Relaxed crystal structures

K3MnCl5 (P63/mcm), relaxed in r2SCAN+rVV10:
{"group": "P6_3/mcm", "cell": {"a": 8.746, "c": 6.911}, "sites": [["Mn", "2b", 0, 0, 0], ["K", "6g", 0.5787, 0, 0.25], ["Cl", "6g", 0.2177, 0, 0.25], ["Cl", "4d", "1/3", "2/3", 0]]}

Hg3Mn2Te2Cl6 (P-3m1), relaxed in r2SCAN+rVV10:
{"group": "P-3m1", "cell": {"a": 8.191, "c": 6.324}, "sites": [["Mn", "1a", 0, 0, 0], ["Mn", "1b", 0, 0, 0.5], ["Hg", "3e", 0.5, 0, 0], ["Te", "2d", "1/3", "2/3", 0.7866], ["Cl", "6i", 0.1383, 0.2766, 0.2553]]}

Hg3MnTe2Cl4 (C2/m), relaxed in r2SCAN+rVV10:
{"group": "C2/m", "cell": {"a": 13.919, "b": 13.035, "c": 6.196, "beta": 96.09}, "sites": [["Mn", "2b", 0, 0.5, 0], ["Mn", "2d", 0, 0.5, 0.5], ["Hg", "4i", 0.1884, 0, 0.3612], ["Hg", "4g", 0, 0.1524, 0], ["Hg", "4e", 0.25, 0.25, 0], ["Te", "8j", 0.1433, 0.2003, 0.3182], ["Cl", "4i", 0.3551, 0, 0.7101], ["Cl", "8j", 0.0744, 0.3712, 0.7699], ["Cl", "4i", 0.0961, 0, 0.7828]]}
